Relaxed point defects in BaAl2O4 (P6322)

Each is one defect in a periodic cell, named by the atoms that it adds and removes. Nearby atoms may have rearranged, and its site needn't be the most stable one. Unless it was free, the lattice is the bulk crystal's, which may come from another functional.

Al in place of one O atom (Al17Ba8O31, charge +1), loosely relaxed in r2SCAN:
56
Lattice="-5.2034 0 8.8947 -5.2034 0 -8.8947 -5.2034 -9.0126 0" pbc="T T T"
Ba -10.395 -8.999 -6.67
Ba -7.825 -4.582 -6.673
Al -10.385 -6.005 -5.01
Al -7.781 -1.598 -4.97
O -8.784 -2.959 -4.586
O -11.311 -7.408 -4.525
O -8.739 -6.025 -4.414
O -6.145 -1.614 -4.36
O -8.493 -8.973 -4.336
O -5.919 -4.502 -4.336
Al -7.805 -7.404 -3.943
Al -5.162 -2.992 -3.893
Al -7.79 -0.753 -2.429
O -10.5 -3.046 -2.26
O -12.677 -7.937 -2.175
O -7.802 -7.349 -2.181
Ba -7.847 -4.405 -2.187
O -5.034 -2.926 -2.148
Ba -4.811 -0.019 -2.149
Al -10.49 -3.015 -0.493
Al -13.018 -7.706 -0.381
Al -7.82 -7.398 -0.418
Al -5.226 -2.947 -0.401
O -7.139 -8.975 -0.07
O -9.755 -4.529 -0.023
O -1.776 -2.88 -0.028
O -9.498 -7.422 0.053
O -12.118 -6.248 0.063
O -6.905 -6.031 0.126
O -4.468 -4.445 0.078
O -6.905 -2.819 0.073
O -9.617 -1.65 0.139
O -4.341 -1.535 0.14
Al -5.177 -6 0.431
Al -7.884 -1.366 0.419
Al -10.437 -6.033 0.534
Al -2.635 -1.455 0.516
O -4.964 -6.195 2.157
Ba -7.849 -4.376 2.168
O -7.801 -1.337 2.199
O -2.535 -1.308 2.244
Ba -10.435 -9.009 2.289
O -10.343 -5.973 2.291
Al -7.799 -1.449 3.938
Al -10.382 -5.999 4.048
O -5.998 -4.515 4.296
O -8.729 -2.855 4.406
O -6.121 -1.595 4.408
O -11.341 -7.405 4.452
O -8.756 -6.206 4.68
O -3.246 -0.146 4.746
Al -5.247 -3.04 4.872
Al -7.708 -7.534 4.976
Ba -5.613 -0.034 6.692
Ba -7.865 -4.507 6.76
O -9.541 -7.314 8.517

Al in place of one O atom (Al17Ba8O31, charge +3), loosely relaxed in r2SCAN:
56
Lattice="-5.2034 0 8.8947 -5.2034 0 -8.8947 -5.2034 -9.0126 0" pbc="T T T"
Ba -10.503 -8.912 -6.805
Ba -7.931 -4.443 -6.601
Al -10.419 -5.979 -5.037
Al -7.824 -1.503 -4.893
O -8.463 -8.982 -4.735
O -11.422 -7.376 -4.676
O -6.097 -1.645 -4.74
O -8.754 -6.137 -4.54
O -6.029 -4.503 -4.454
O -8.752 -2.871 -4.355
Al -5.19 -3.02 -4.142
Al -7.825 -7.505 -4.006
Ba -5.15 -0.029 -2.94
O -4.986 -2.766 -2.413
O -8.121 -7.621 -2.273
Ba -7.932 -4.566 -2.297
O -12.57 -7.426 -2.126
O -10.42 -3.093 -2.106
Al -5.265 -2.958 -0.717
Al -7.943 -7.557 -0.549
Al -13.038 -7.365 -0.482
Al -10.491 -3.05 -0.357
O -6.963 -2.832 -0.389
O -4.565 -4.453 -0.192
O -6.995 -6.171 -0.076
O -9.709 -7.613 0.04
O -4.505 -1.405 -0.043
Al -5.589 -0.003 -0.002
O -1.975 0.001 0.001
O -1.792 -2.843 0.074
O -9.775 -4.563 0.182
O -9.528 -1.632 0.153
O -12.164 -6.2 0.41
Al -5.287 -5.961 0.352
Al -7.835 -1.646 0.481
Al -2.739 -1.456 0.545
Al -10.463 -6.058 0.718
O -5.217 -5.917 2.101
O -7.372 -1.573 2.125
Ba -7.795 -4.631 2.281
O -2.921 -1.388 2.269
O -10.162 -6.244 2.411
Ba -10.362 -8.982 2.933
Al -7.762 -1.554 3.841
Al -10.391 -5.986 4.135
O -8.757 -2.936 4.16
O -5.942 -4.503 4.442
O -11.302 -7.361 4.729
O -8.761 -6.069 4.742
O -6.217 -1.63 4.67
O -3.254 -0.024 4.733
Al -5.216 -3.028 5.032
Al -7.762 -7.45 5.052
Ba -7.796 -4.358 6.604
Ba -5.313 -0.103 6.8
O -9.529 -7.38 8.735

Al in place of one O atom (Al17Ba8O31, charge +5), loosely relaxed in r2SCAN:
56
Lattice="-5.2034 0 8.8947 -5.2034 0 -8.8947 -5.2034 -9.0126 0" pbc="T T T"
Ba -10.606 -8.995 -6.793
Ba -7.932 -4.451 -6.595
Al -10.46 -5.959 -5.006
O -8.456 -8.933 -4.809
Al -7.83 -1.567 -4.843
O -6.116 -1.659 -4.628
O -8.783 -6.086 -4.537
O -11.376 -7.367 -4.437
O -6.011 -4.504 -4.446
O -8.784 -2.926 -4.357
Al -7.828 -7.443 -4.053
Al -5.161 -3.039 -4.137
Ba -5.058 -0.104 -2.872
O -4.803 -2.843 -2.409
O -8.067 -7.643 -2.312
Ba -7.939 -4.569 -2.302
O -10.552 -2.95 -2.141
O -12.321 -8.869 -1.154
Al -5.229 -2.97 -0.714
Al -7.978 -7.564 -0.567
Al -10.53 -2.999 -0.387
O -6.93 -2.74 -0.361
O -7.021 -6.172 -0.121
O -4.617 -4.46 -0.075
Al -7.859 -1.332 -0.111
Al -10.857 -9.012 -0.002
O -9.76 -7.627 0.011
O -4.557 -1.385 -0.015
O -2.016 0 0.001
Al -13.062 -7.678 0.105
O -9.82 -4.551 0.063
O -1.818 -2.841 0.123
O -9.531 -1.591 0.104
O -12.133 -6.27 0.35
Al -5.326 -6.009 0.386
Al -2.776 -1.449 0.566
Al -10.433 -6.04 0.706
O -7.112 -0.144 1.149
Ba -7.753 -4.506 2.042
O -5.344 -6.038 2.141
O -2.869 -1.374 2.31
O -10.014 -6.16 2.403
Ba -10.261 -8.899 2.869
O -8.825 -2.835 3.904
Al -10.366 -5.968 4.132
Al -7.818 -1.494 4.085
O -6.173 -1.647 4.425
O -6.03 -4.507 4.455
O -11.317 -7.35 4.626
Al -7.817 -7.514 4.803
O -3.253 -0.075 4.806
O -8.823 -6.171 4.979
Al -5.257 -3.05 5.008
Ba -7.748 -4.511 6.85
Ba -5.4 -0.012 6.79
O -9.532 -7.421 8.797

Al in place of one O atom (Al17Ba8O31, charge -1), loosely relaxed in r2SCAN:
56
Lattice="-5.2034 0 8.8947 -5.2034 0 -8.8947 -5.2034 -9.0126 0" pbc="T T T"
O -9.554 -7.405 -8.626
Ba -7.797 -4.482 -6.651
Ba -10.473 -9.001 -6.574
Al -7.762 -1.495 -4.882
Al -10.449 -5.928 -4.796
O -8.453 -8.865 -4.571
O -6.038 -1.652 -4.58
O -8.714 -5.997 -4.505
O -5.867 -4.497 -4.521
O -8.755 -2.886 -4.451
O -11.277 -7.327 -4.15
Al -7.739 -7.356 -4.034
Al -5.12 -3.009 -4.008
O -7.71 -7.312 -2.268
Ba -7.82 -4.36 -2.253
Ba -4.557 -0.249 -2.29
O -13.439 -7.63 -2.153
O -5.067 -3.098 -2.239
O -10.518 -2.719 -2.142
Al -7.559 -0.647 -1.868
Al -7.798 -7.466 -0.511
Al -5.248 -3.019 -0.477
O -9.819 -4.709 -0.398
Al -10.509 -3.098 -0.429
Al -13.128 -7.686 -0.348
O -1.928 -0.05 -0.117
O -9.478 -7.52 -0.047
O -1.812 -3.022 -0.03
O -6.929 -2.889 0.012
O -4.306 -1.646 0.048
O -12.165 -6.268 0.065
O -6.941 -6.091 0.098
O -4.521 -4.512 0.082
Al -10.445 -6.128 0.378
Al -8.045 -1.52 0.438
Al -2.614 -1.559 0.492
Al -5.282 -5.981 0.63
O -9.671 -2.161 0.772
O -10.262 -5.932 2.121
O -7.568 -1.257 2.125
Ba -7.878 -4.396 2.175
O -2.576 -1.544 2.228
Ba -5.117 -0.028 2.188
O -5.419 -5.895 2.365
Al -10.304 -5.985 3.877
Al -7.712 -1.372 3.852
O -8.486 -8.922 4.249
O -11.285 -7.348 4.327
O -8.652 -6.078 4.449
O -8.662 -2.749 4.381
O -6.062 -1.522 4.39
O -5.96 -4.445 4.672
Al -7.792 -7.516 5.008
Al -5.213 -2.912 5.014
Ba -10.623 -9.009 6.6
Ba -7.812 -4.595 6.746

Al in place of one O atom (Al17Ba8O31, charge -3), loosely relaxed in r2SCAN:
56
Lattice="-5.2034 0 8.8947 -5.2034 0 -8.8947 -5.2034 -9.0126 0" pbc="T T T"
O -9.315 -7.273 -8.642
Ba -5.114 -0.001 -6.664
Ba -7.879 -4.339 -6.645
Al -10.535 -5.974 -4.837
Al -7.795 -1.474 -4.819
O -5.906 -4.484 -4.559
O -8.791 -2.922 -4.501
O -6.063 -1.633 -4.54
O -8.849 -6.095 -4.367
O -8.569 -9.002 -4.184
O -11.498 -7.31 -4.239
Al -5.143 -3.004 -3.96
Al -7.846 -7.442 -3.926
Ba -7.714 -4.468 -2.328
Ba -10.285 -8.831 -2.16
O -7.703 -7.364 -2.174
O -5.12 -3.218 -2.196
O -10.607 -2.842 -2.185
Al -7.802 -1.161 -1.545
Al -13.247 -7.707 -0.893
O -11.847 -6.611 -0.673
O -9.676 -4.739 -0.452
Al -7.657 -7.453 -0.421
Al -10.154 -3.002 -0.405
Al -5.221 -2.864 -0.397
O -4.033 -1.555 -0.211
O -6.883 -8.973 0.03
O -6.759 -6.017 -0.009
O -4.353 -4.401 0.091
O -11.899 -2.908 0.104
O -9.282 -7.453 0.205
Al -10.453 -6.131 0.241
Al -2.438 -1.493 0.491
Al -5.112 -5.902 0.575
Al -7.805 -1.74 0.781
O -6.337 -2.801 1.021
O -9.36 -2.58 1.175
O -10.862 -5.894 1.934
Ba -5.147 -0.162 2.13
Ba -7.9 -4.586 2.151
O -2.612 -1.522 2.241
O -5.31 -5.985 2.319
O -7.77 -0.808 2.312
Al -10.55 -5.999 3.665
O -8.845 -6.249 3.836
Al -7.798 -1.378 3.967
O -8.648 -8.966 4.266
O -11.457 -7.355 4.282
O -8.68 -2.827 4.404
O -6.114 -1.578 4.363
O -6.036 -4.468 4.549
Al -8.049 -7.431 4.851
Al -5.249 -2.971 4.977
O -8.658 -6.984 6.442
Ba -5.401 -0.012 6.46
Ba -7.756 -4.411 6.826

Al in place of one O atom (Al17Ba8O31, charge +2, atomic moments summing to 0.4 μB), loosely relaxed in r2SCAN:
56
Lattice="-5.2034 0 8.8947 -5.2034 0 -8.8947 -5.2034 -9.0126 0" pbc="T T T"
Ba -10.468 -8.926 -6.812
Ba -7.937 -4.465 -6.645
Al -10.439 -5.99 -5.057
Al -7.812 -1.497 -4.889
O -8.495 -8.986 -4.703
O -11.409 -7.399 -4.682
O -6.093 -1.646 -4.722
O -8.776 -6.122 -4.533
O -6.059 -4.502 -4.516
O -8.802 -2.844 -4.389
Al -5.205 -3.039 -4.156
Al -7.851 -7.499 -4.005
Ba -5.211 -0.038 -2.815
O -5.022 -2.862 -2.429
O -8.084 -7.645 -2.282
Ba -7.906 -4.525 -2.294
O -12.53 -7.283 -2.136
O -10.409 -3.133 -2.107
Al -5.257 -2.942 -0.716
Al -7.921 -7.532 -0.564
Al -13.007 -7.495 -0.486
Al -10.483 -3.062 -0.354
O -6.948 -2.79 -0.355
O -4.412 -1.413 -0.165
O -9.67 -7.541 -0.08
O -6.972 -6.13 -0.127
O -4.557 -4.426 -0.15
O -7.148 -8.977 0.02
O -1.781 -2.835 0.072
O -9.537 -1.654 0.149
Al -10.675 -9.005 0.197
O -9.809 -4.586 0.179
Al -5.266 -5.963 0.329
O -12.187 -6.279 0.444
Al -7.815 -1.498 0.415
Al -2.718 -1.434 0.536
Al -10.478 -6.1 0.701
O -5.215 -5.947 2.082
O -7.464 -1.537 2.118
Ba -7.803 -4.568 2.19
O -2.891 -1.369 2.268
O -10.14 -6.252 2.391
Ba -5.183 -0.007 3.114
Al -7.818 -1.561 3.833
Al -10.391 -5.978 4.1
O -8.792 -2.962 4.12
O -5.967 -4.518 4.417
O -8.772 -6.081 4.726
O -6.31 -1.689 4.727
O -11.333 -7.303 4.751
O -3.181 -0.041 4.827
Al -5.253 -3.056 5.036
Al -7.739 -7.432 5.065
Ba -7.802 -4.43 6.645
Ba -5.312 -0.115 6.845
O -9.528 -7.363 8.676

Al in place of one O atom (Al17Ba8O31, charge +4, atomic moments summing to 0.5 μB), loosely relaxed in r2SCAN:
56
Lattice="-5.2034 0 8.8947 -5.2034 0 -8.8947 -5.2034 -9.0126 0" pbc="T T T"
Ba -10.559 -8.887 -6.78
Ba -7.948 -4.433 -6.579
Al -10.412 -5.989 -5.005
Al -7.804 -1.52 -4.875
O -8.446 -8.954 -4.769
O -6.08 -1.637 -4.721
O -11.399 -7.377 -4.58
O -8.737 -6.112 -4.533
O -5.975 -4.505 -4.449
O -8.736 -2.896 -4.368
Al -5.146 -3.009 -4.188
Al -7.804 -7.487 -4.025
Ba -5.062 -0.067 -2.925
O -4.846 -2.761 -2.459
O -8.082 -7.607 -2.282
Ba -7.951 -4.577 -2.32
O -10.448 -3.048 -2.134
O -12.505 -7.597 -2.003
Al -5.252 -2.935 -0.783
Al -7.939 -7.547 -0.556
O -6.959 -2.63 -0.594
Al -13.161 -7.228 -0.478
Al -10.573 -3.078 -0.388
O -4.427 -7.33 -0.208
O -4.651 -4.429 -0.169
Al -10.762 -9.009 -0.003
O -9.713 -7.611 0.042
O -7.078 -6.132 -0.02
O -1.878 -2.877 0.015
O -4.516 -1.401 -0.044
O -1.993 0.001 -0.005
O -9.871 -4.585 0.162
O -9.63 -1.682 0.203
Al -5.366 -5.931 0.382
Al -7.957 -1.783 0.477
O -12.156 -6.423 0.619
Al -2.738 -1.461 0.551
Al -10.452 -6.081 0.785
O -7.308 -1.402 2.001
O -5.244 -5.96 2.128
O -2.879 -1.398 2.277
Ba -7.787 -4.748 2.368
O -10.034 -6.244 2.458
Ba -10.264 -8.941 2.922
Al -7.73 -1.498 3.743
O -8.746 -2.881 4.017
Al -10.345 -6 4.185
O -5.943 -4.503 4.443
O -6.196 -1.63 4.574
O -11.284 -7.371 4.712
O -3.239 -0.053 4.768
O -8.746 -6.127 4.883
Al -5.208 -3.018 4.999
Al -7.727 -7.508 5.149
Ba -7.79 -4.251 6.515
Ba -5.358 -0.123 6.772

Al in place of one O atom (Al17Ba8O31, charge -2, atomic moments summing to 0.3 μB), loosely relaxed in r2SCAN:
56
Lattice="-5.2034 0 8.8947 -5.2034 0 -8.8947 -5.2034 -9.0126 0" pbc="T T T"
O -9.366 -7.339 -8.695
Ba -7.9 -4.386 -6.605
Ba -5.098 -0.001 -6.64
Al -10.518 -5.958 -4.826
Al -7.781 -1.467 -4.816
O -5.888 -4.49 -4.528
O -8.757 -2.917 -4.471
O -6.048 -1.618 -4.547
O -8.823 -6.087 -4.374
O -8.552 -8.994 -4.236
O -11.469 -7.304 -4.236
Al -5.154 -2.994 -3.957
Al -7.834 -7.437 -3.923
Ba -7.724 -4.453 -2.271
Ba -10.245 -8.889 -2.169
O -7.747 -7.378 -2.165
O -5.167 -3.168 -2.186
O -10.483 -2.806 -2.109
Al -7.757 -1.05 -1.695
Al -13.234 -7.61 -0.94
O -11.884 -6.492 -0.658
Al -7.687 -7.482 -0.411
Al -10.312 -3.117 -0.367
Al -5.129 -2.965 -0.401
O -9.651 -4.751 -0.321
O -4.076 -1.579 -0.156
O -6.786 -6.055 0.02
O -1.706 -0.002 0.015
O -4.315 -4.479 0.067
O -12.012 -2.986 0.098
O -9.326 -7.49 0.196
Al -10.478 -6.158 0.289
Al -2.47 -1.517 0.516
Al -5.13 -5.946 0.574
Al -7.765 -1.681 0.675
O -6.434 -2.9 0.783
O -9.419 -2.352 0.937
O -10.887 -5.935 1.98
Ba -7.94 -4.542 2.121
Ba -5.118 -0.1 2.206
O -5.29 -5.948 2.324
O -2.611 -1.525 2.26
O -7.692 -0.934 2.296
Al -10.526 -6.007 3.705
O -8.811 -6.264 3.799
Al -7.769 -1.397 3.978
O -8.635 -8.962 4.285
O -11.423 -7.364 4.336
O -8.689 -2.83 4.402
O -6.104 -1.578 4.453
O -5.986 -4.45 4.613
Al -8.02 -7.424 4.858
Al -5.197 -2.953 5.036
O -8.681 -6.889 6.412
Ba -10.604 -8.936 6.48
Ba -7.786 -4.415 6.747

Al in place of one Ba atom (Al17Ba7O32, charge +1), loosely relaxed in r2SCAN:
56
Lattice="-5.2034 0 8.8947 -5.2034 0 -8.8947 -5.2034 -9.0126 0" pbc="T T T"
O -6.881 -2.898 -8.787
Ba -7.847 -4.495 -6.76
Al -10.406 -6.001 -5.167
Al -5.238 -0.066 -5.098
Al -7.868 -1.487 -4.906
O -11.281 -7.601 -4.793
O -8.767 -6.178 -4.661
O -3.537 -0.036 -4.721
O -6.038 -1.511 -4.574
O -8.755 -2.893 -4.411
O -5.972 -4.517 -4.291
Al -7.869 -7.511 -4.04
Al -5.148 -3.029 -3.966
O -8.107 -7.537 -2.325
O -12.42 -7.321 -2.261
O -4.999 -2.753 -2.272
Ba -7.917 -4.518 -2.213
O -10.496 -3.148 -2.203
Ba -5.147 -0.053 -1.803
Al -7.855 -7.505 -0.566
Al -12.927 -7.442 -0.562
Al -5.191 -2.994 -0.533
Al -10.426 -3.023 -0.442
O -1.989 -0.056 -0.254
O -6.878 -6.118 -0.214
O -4.451 -4.511 -0.167
O -6.908 -2.879 -0.239
O -9.455 -1.631 -0.088
O -12.277 -8.968 -0.014
O -9.653 -4.517 0.046
O -9.474 -7.39 0.113
O -12.109 -6.076 0.154
O -4.317 -1.655 0.184
Al -5.196 -6.039 0.272
Al -7.803 -1.495 0.408
Al -2.586 -1.465 0.549
Al -10.419 -5.988 0.582
O -5.226 -5.914 2.017
Ba -7.787 -4.535 2.07
O -7.506 -1.633 2.124
Ba -10.415 -8.992 2.245
O -10.391 -5.954 2.32
O -2.655 -1.313 2.286
Al -7.768 -1.597 3.813
Al -10.418 -6.019 4.055
O -8.784 -2.928 4.22
O -5.955 -4.572 4.371
O -11.384 -7.445 4.48
O -8.733 -6.181 4.546
O -6.203 -1.621 4.556
O -3.26 -0.046 4.733
Al -5.252 -3.057 4.948
Al -7.728 -7.514 4.993
Ba -7.775 -4.51 6.72
Ba -5.26 -0.097 6.768
O -9.444 -7.288 8.425
